Relaxed surfaces of TiB3O6 (C2/m)

Miller indices refer to the conventional cell with roughly a = 12.7 Å, b = 7.4 Å, c = 5.2 Å, beta = 105.2°. A slab's termination, or an adsorbate's site, needn't be the most stable one. Unless it was free, the lattice is the bulk crystal's, which may come from another functional.

A (100) slab (12 B, 24 O and 4 Ti atoms), relaxed in r2SCAN with the first 14 atoms held:
40
Lattice="5.1822 0 0 0 7.4407 0 0 0 27.4905" pbc="T T F"
O 1.969 3.72 12.183
B 4.459 1.193 12.287
B 4.459 6.248 12.287
O 4.587 0 12.96
O 4.558 2.368 12.959
O 4.558 5.073 12.959
Ti 0.67 3.72 13.745
Ti 3.261 3.72 13.745
O 1.935 0 14.53
O 1.964 2.368 14.531
O 1.964 5.073 14.531
B 2.063 1.193 15.204
B 2.063 6.248 15.204
O 4.553 3.72 15.307
Ti 1.979 0 8.03
O 0.927 1.467 8.134
O 0.927 5.974 8.134
O 0.393 3.72 8.417
B 0.905 2.556 8.925
B 0.905 4.885 8.925
O 3.502 0 9.009
O 1.474 2.535 10.186
O 1.474 4.906 10.186
B 3.938 0 10.286
O 4.158 1.191 10.945
B 1.655 3.72 10.861
O 4.158 6.25 10.945
O 2.254 1.192 16.563
O 2.254 6.249 16.563
B 4.647 3.72 16.666
B 2.267 0 17.252
O 4.714 2.534 17.366
O 4.714 4.907 17.366
O 2.236 0 18.608
B 4.605 2.553 18.742
B 4.605 4.887 18.742
O 4.298 3.72 19.392
O 4.863 1.469 19.496
O 4.863 5.972 19.496
Ti 0.715 0 19.61
